Relaxed structures from a DFT study of O on N's site next to P on Si's site in Si3N4 (P63/m); on the N site with 3 Si at a mean 1.73 Å

They can include metastable forms, forms that only their symmetry keeps from distorting, and reference structures, such as a clean host or a free molecule. Many lattices were held, and may come from another functional. Learned potentials proposed many of the starting structures, and made any amorphous part.

A supercell with the defect (95 N, 1 O, 1 P and 71 Si atoms, charge -1, net moment 1 μB), relaxed in HSE06:
168
Lattice="0 -13.173 0 11.4082 -6.5865 0 -3.8027 6.5865 11.6245" pbc="T T T"
P 6.693 -13.694 0.395
N 8.698 -15.46 0.733
Si 10.027 -14.351 0.731
N 5.173 -12.904 0.689
N 1.369 -11.212 0.724
N 8.975 -11.18 0.723
Si -0.215 -10.5 0.728
Si 7.378 -10.481 0.719
N 0.015 -8.786 0.729
N 4.815 -8.753 0.727
N 7.599 -8.767 0.732
Si 1.595 -8.099 0.731
Si 9.194 -8.113 0.725
Si 6.217 -7.729 0.732
N 1.402 -6.376 0.728
N 9.034 -6.391 0.722
N 5.158 -4.604 0.725
Si 3.577 -3.908 0.73
O 3.596 -2.274 0.72
N 0.958 -2.146 0.726
Si 2.396 -1.171 0.727
N 10.408 -17.607 2.184
Si 7.805 -15.875 2.21
N 2.398 -13.392 2.172
N 9.991 -13.39 2.179
Si 5.163 -12.021 2.178
Si 2.206 -11.665 2.175
Si 9.804 -11.662 2.173
N 3.788 -10.975 2.173
N 6.576 -10.992 2.176
Si 4.013 -9.261 2.178
N 10.015 -8.567 2.186
N 2.435 -8.545 2.182
N 6.184 -6.78 2.179
Si 1.376 -5.429 2.182
Si 8.999 -5.449 2.181
Si 6.017 -5.034 2.18
N -0.01 -4.395 2.18
N 2.781 -4.419 2.184
N 7.627 -4.431 2.179
Si 0.193 -2.675 2.182
N 6.29 -15.228 2.26
Si 5.436 -14.718 3.569
Si 10.038 -14.344 3.637
N 5.202 -12.971 3.624
N 1.377 -11.211 3.631
N 8.974 -11.209 3.631
Si -0.209 -10.501 3.634
Si 7.387 -10.501 3.628
N 0.021 -8.786 3.635
N 4.819 -8.762 3.632
N 7.596 -8.782 3.636
Si 1.603 -8.105 3.639
Si 9.189 -8.113 3.639
Si 6.219 -7.732 3.628
N 1.408 -6.381 3.634
N 9.026 -6.39 3.641
N 5.165 -4.642 3.642
Si 3.598 -3.907 3.631
N 1.015 -2.173 3.628
N 3.809 -2.201 3.621
Si 2.439 -1.166 3.628
N 8.693 -15.407 3.656
Si 5.183 -12.032 5.072
Si 2.215 -11.656 5.082
N 3.805 -10.979 5.084
N 6.585 -11.001 5.083
Si 4.017 -9.265 5.087
N 2.435 -8.551 5.095
N -1.401 -6.795 5.087
N 6.2 -6.794 5.089
Si 1.382 -5.429 5.084
Si 8.985 -5.429 5.085
Si -1.591 -5.071 5.081
Si 6.014 -5.067 5.087
N -0.001 -4.39 5.082
N 2.781 -4.407 5.085
N 7.604 -4.392 5.092
Si 0.212 -2.673 5.082
Si 7.811 -2.667 5.079
N -1.378 -1.977 5.09
N 6.234 -1.955 5.099
N 2.394 -0.207 5.081
N -1.009 2.165 5.091
N 8.63 -15.352 6.543
N 5.205 -12.963 6.539
N 1.379 -11.199 6.537
N 8.979 -11.211 6.536
Si -0.207 -10.498 6.54
Si 7.394 -10.503 6.534
N 4.824 -8.762 6.538
N 7.607 -8.784 6.541
Si 9.196 -8.104 6.54
Si -1.379 -7.745 6.541
Si 6.226 -7.742 6.54
N 1.411 -6.378 6.536
N 9.016 -6.378 6.542
N 5.173 -4.623 6.542
Si 3.592 -3.905 6.533
N 1.018 -2.168 6.534
N 3.805 -2.191 6.538
Si 5.401 -1.516 6.531
Si 2.427 -1.151 6.535
N 0.007 -8.782 6.55
Si 1.6 -8.104 6.555
Si 5.182 -12.014 7.985
N 3.803 -10.972 7.987
N 6.591 -11.002 7.986
Si 4.021 -9.257 7.997
N 2.438 -8.538 8.013
N -1.403 -6.797 7.997
N 6.198 -6.794 7.995
Si 1.376 -5.421 7.981
Si -1.592 -5.071 7.99
Si 6.008 -5.067 7.995
N -0.006 -4.381 7.978
N 2.778 -4.396 7.984
N 7.601 -4.388 7.996
Si 0.21 -2.667 7.986
Si 7.818 -2.67 7.992
N -1.374 -1.962 7.991
N 6.234 -1.965 7.993
N 2.389 -0.196 7.987
Si -2.423 1.162 7.992
Si 2.214 1.529 7.991
N -1.015 2.181 7.997
Si 7.393 -10.5 9.442
N 4.88 -8.817 9.433
N 7.621 -8.785 9.446
Si 6.238 -7.75 9.446
N 1.381 -6.349 9.434
N -2.435 -4.63 9.441
N 5.162 -4.62 9.446
Si 3.584 -3.886 9.435
N 1.011 -2.155 9.437
N 3.802 -2.174 9.426
Si -2.206 -1.512 9.445
Si 5.393 -1.512 9.436
Si 2.418 -1.142 9.442
N -2.399 0.21 9.442
N 5.217 0.211 9.439
N 1.381 1.983 9.446
N -2.777 4.408 9.449
N 0.027 -8.777 9.487
Si 1.618 -8.069 9.493
Si -1.365 -7.745 9.455
Si -0.205 2.683 9.452
Si 5.187 -12.028 10.897
N 3.795 -11.001 10.887
N 6.59 -11.006 10.894
Si 4.063 -9.305 10.896
N 2.566 -8.421 10.897
N -1.406 -6.799 10.907
N 6.197 -6.803 10.902
Si 1.363 -5.371 10.872
Si -1.599 -5.072 10.897
Si 5.998 -5.074 10.9
N -0.031 -4.36 10.873
N 7.594 -4.394 10.895
N 2.737 -4.301 10.877
Si 0.208 -2.655 10.894
Si 7.8 -2.676 10.895
N 6.215 -1.977 10.887
N -1.371 -1.944 10.899
N 2.381 -0.2 10.899
Si -2.429 1.158 10.897
Si 2.196 1.526 10.907
N -1.019 2.166 10.894
